Relaxed surfaces of AsY2Si2Al2 (R-3m)

Miller indices refer to the conventional cell with roughly a = 4.1 Å, c = 30.4 Å. A slab's termination, or an adsorbate's site, needn't be the most stable one. Unless it was free, the lattice is the bulk crystal's, which may come from another functional.

A (01-15) slab (8 Al, 4 As, 8 Si and 8 Y atoms), relaxed in r2SCAN+rVV10:
28
Lattice="4.144 0 0 2.072 11.6336 0 0 0 26.5063" pbc="T T F"
Al 4.144 3.414 8.03
Si 2.072 2.193 8.257
Y 4.144 0.079 8.618
As 4.144 9.766 8.576
Si 4.144 5.72 8.748
Y 2.072 7.829 8.963
Al 2.072 4.53 9.59
Al 2.072 1.659 10.716
Si 4.144 0.451 11.436
Y 4.144 9.923 11.54
As 2.072 7.937 11.753
Y 4.144 5.935 11.889
Si 2.072 3.813 12
Al 4.144 2.635 12.689
Al 2.072 11.406 13.817
Si 4.144 10.228 14.506
Y 2.072 8.106 14.618
As 4.144 6.104 14.753
Y 2.072 4.118 14.966
Si 4.144 1.957 15.07
Al 2.072 0.748 15.791
Al 4.144 9.511 16.916
Y 4.144 6.212 17.543
Si 2.072 8.322 17.758
Y 4.144 2.328 17.888
As 2.072 4.275 17.93
Si 2.072 0.215 18.249
Al 2.072 10.627 18.476

A (01-18) slab (8 Al, 4 As, 8 Si and 8 Y atoms), relaxed in r2SCAN+rVV10:
28
Lattice="4.144 0 0 0 13.8258 0 0 0 24.3043" pbc="T T F"
Si 0 4.563 7.656
Al 2.072 3.202 7.962
Y 2.072 6.6 8.052
As 0 8.757 8.16
Al 2.072 0.552 8.354
Y 2.072 10.692 8.584
Si 0 12.936 8.674
Si 2.072 2.231 10.368
Al 0 0.864 10.576
Y 0 4.308 10.586
As 2.072 6.332 10.861
Y 0 8.304 11.037
Al 0 11.841 10.979
Si 2.072 10.495 11.451
Si 0 13.593 12.853
Y 2.072 1.958 13.267
Al 2.072 12.247 13.326
As 0 3.93 13.443
Y 2.072 5.954 13.718
Al 2.072 9.399 13.728
Si 0 8.031 13.937
Si 2.072 11.152 15.631
Y 0 13.396 15.72
Al 0 9.71 15.95
As 2.072 1.505 16.144
Y 0 3.662 16.253
Al 0 7.06 16.343
Si 2.072 5.699 16.649

A (0001) slab (4 Al, 2 As, 4 Si and 4 Y atoms), relaxed in r2SCAN+rVV10:
14
Lattice="4.144 0 0 -2.072 3.5889 0 0 0 33.4166" pbc="T T F"
Al 0 0 7.765
Si 2.072 1.196 8.162
Y 0 2.393 10.141
As 0 0 11.724
Y 2.072 1.196 13.32
Si 0 2.393 15.104
Al 0 0 15.784
Al 0 2.393 17.633
Si 0 0 18.312
Y 2.072 1.196 20.097
As 0 2.393 21.693
Y 0 0 23.276
Si 2.072 1.196 25.255
Al 0 2.393 25.652

A (0 1 -1 11) slab (10 Al, 5 As, 10 Si and 10 Y atoms), relaxed in r2SCAN+rVV10:
35
Lattice="4.144 0 0 2.072 16.5144 0 0 0 26.4784" pbc="T T F"
Si 4.144 3.916 7.646
Al 2.072 2.643 7.98
Y 2.072 5.842 8.404
As 4.144 7.892 8.842
Y 2.072 9.718 9.552
Si 2.072 0.852 9.668
Al 2.072 15.98 9.798
Al 2.072 13.338 9.851
Si 4.144 11.889 9.974
Y 4.144 2.991 10.509
As 2.072 4.992 11.098
Y 4.144 6.919 11.605
Al 4.144 10.436 12.076
Al 4.144 13.376 12.083
Si 2.072 14.775 12.065
Si 2.072 9.025 12.33
Y 2.072 0.278 12.618
As 4.144 2.216 13.239
Y 2.072 4.154 13.86
Si 4.144 11.922 14.148
Si 4.144 6.171 14.413
Al 2.072 7.57 14.395
Al 2.072 10.51 14.403
Y 2.072 14.027 14.874
As 4.144 15.955 15.381
Y 4.144 1.441 15.969
Si 2.072 9.057 16.504
Al 4.144 7.609 16.628
Al 4.144 4.966 16.68
Si 2.072 3.58 16.811
Y 4.144 11.228 16.927
As 2.072 13.054 17.637
Y 4.144 15.104 18.075
Al 2.072 1.789 18.498
Si 4.144 0.516 18.832
